Relaxed structures: Fm-3m PbTe(100) on R-3m NaScO2(10-14)

2 cells of PbTe(100) on 2 of NaScO2(10-14), with [010] along [1-210]; the film is strained by −0.5% and −3.0% in the plane and +0.3% along its normal. The learned potential PET-MAD placed the film on the substrate, for up to three pairs of terminations. DFT then relaxed up to 6 Å on each side of the interface, with the rest of the substrate held and the rest of the film rigid, and the same atoms of each slab alone.

The interface (16 Na, 32 O, 14 Pb, 16 Sc and 14 Te atoms), relaxed in r2SCAN+rVV10:
92
Lattice="6.31 0 0 0 6.4756 0 0 0 51.84" pbc="T T F"
Na 1.578 2.211 6.622
Na 4.733 2.211 6.622
O 3.153 4.053 6.659
O 6.308 4.053 6.659
O 0.001 0.351 6.88
O 3.156 0.351 6.88
Sc 1.576 5.35 6.852
Sc 4.731 5.35 6.852
O 1.577 5.541 8.877
O 4.732 5.541 8.877
Sc 3.154 0.523 8.971
Sc 6.309 0.523 8.971
Na 3.154 3.714 9.009
Na 6.309 3.714 9.009
O 1.578 1.916 9.129
O 4.733 1.916 9.129
O 0 0.598 11.114
O 3.155 0.598 11.114
Sc 1.577 2.028 11.242
Sc 4.732 2.028 11.242
Na 1.577 5.265 11.242
Na 4.732 5.265 11.242
O 0 3.458 11.371
O 3.155 3.458 11.371
O 1.577 2.135 13.373
O 4.732 2.135 13.373
Na 0 0.327 13.501
Na 3.155 0.327 13.501
Sc 0 3.565 13.501
Sc 3.155 3.565 13.501
O 1.577 4.995 13.63
O 4.732 4.995 13.63
O 0 3.672 15.632
O 3.155 3.672 15.632
Na 1.577 1.864 15.76
Na 4.732 1.864 15.76
Sc 1.577 5.102 15.76
Sc 4.732 5.102 15.76
O 0 0.056 15.889
O 3.155 0.056 15.889
O 1.577 5.209 17.89
O 4.732 5.209 17.89
Sc 3.158 0.163 18.014
Sc 6.306 0.163 18.014
Na 3.157 3.391 18.021
Na 6.309 3.39 18.022
O 4.732 1.576 18.138
O 1.577 1.58 18.166
O 0 0.261 20.14
O 3.153 0.261 20.14
Na 1.577 4.934 20.226
Sc 1.577 1.644 20.293
Sc 4.732 1.665 20.297
Na 4.731 4.945 20.269
O 3.157 3.115 20.41
O 6.307 3.116 20.41
O 4.732 1.831 22.325
O 1.577 1.812 22.433
Sc 0.03 3.268 22.451
Sc 3.124 3.266 22.451
O 1.577 4.603 22.454
Na 3.15 6.451 22.701
Na 6.307 6.452 22.697
O 4.731 4.56 22.896
Pb 4.726 4.489 25.523
Te 4.722 1.13 25.645
Te 1.568 4.266 25.682
Pb 1.567 1.166 25.867
Te 1.565 1.04 28.912
Pb 4.72 1.071 28.871
Pb 1.565 4.278 28.875
Te 4.72 4.302 28.893
Pb 1.564 1.068 32.169
Te 4.719 1.068 32.169
Te 1.564 4.306 32.169
Pb 4.719 4.306 32.169
Te 1.564 1.068 35.433
Pb 4.719 1.068 35.433
Pb 1.564 4.306 35.433
Te 4.719 4.306 35.433
Pb 1.564 1.068 38.697
Te 4.719 1.068 38.697
Te 1.564 4.306 38.697
Pb 4.719 4.306 38.697
Te 1.564 1.062 41.97
Te 4.719 4.299 41.97
Pb 4.718 1.069 42.094
Pb 1.563 4.307 42.094
Pb 1.569 1.07 45.056
Pb 4.724 4.308 45.056
Te 4.725 1.06 45.244
Te 1.57 4.297 45.244

The strained slab of Fm-3m PbTe(100) alone (14 Pb and 14 Te atoms), relaxed in r2SCAN+rVV10:
28
Lattice="6.31 0 0 0 6.4756 0 0 0 33.6" pbc="T T F"
Te 4.716 1.08 6.991
Te 1.561 4.318 6.991
Pb 1.559 1.086 7.178
Pb 4.714 4.324 7.178
Pb 4.713 1.084 10.143
Pb 1.558 4.322 10.143
Te 1.559 1.079 10.263
Te 4.714 4.317 10.263
Pb 1.557 1.084 13.535
Te 4.712 1.084 13.535
Te 1.557 4.322 13.535
Pb 4.712 4.322 13.535
Te 1.557 1.084 16.799
Pb 4.712 1.084 16.799
Pb 1.557 4.322 16.799
Te 4.712 4.322 16.799
Pb 1.557 1.084 20.062
Te 4.712 1.084 20.062
Te 1.557 4.322 20.062
Pb 4.712 4.322 20.062
Te 1.557 1.078 23.336
Te 4.712 4.316 23.336
Pb 4.712 1.085 23.459
Pb 1.557 4.323 23.459
Pb 1.562 1.086 26.422
Pb 4.717 4.324 26.422
Te 4.718 1.076 26.609
Te 1.563 4.314 26.609
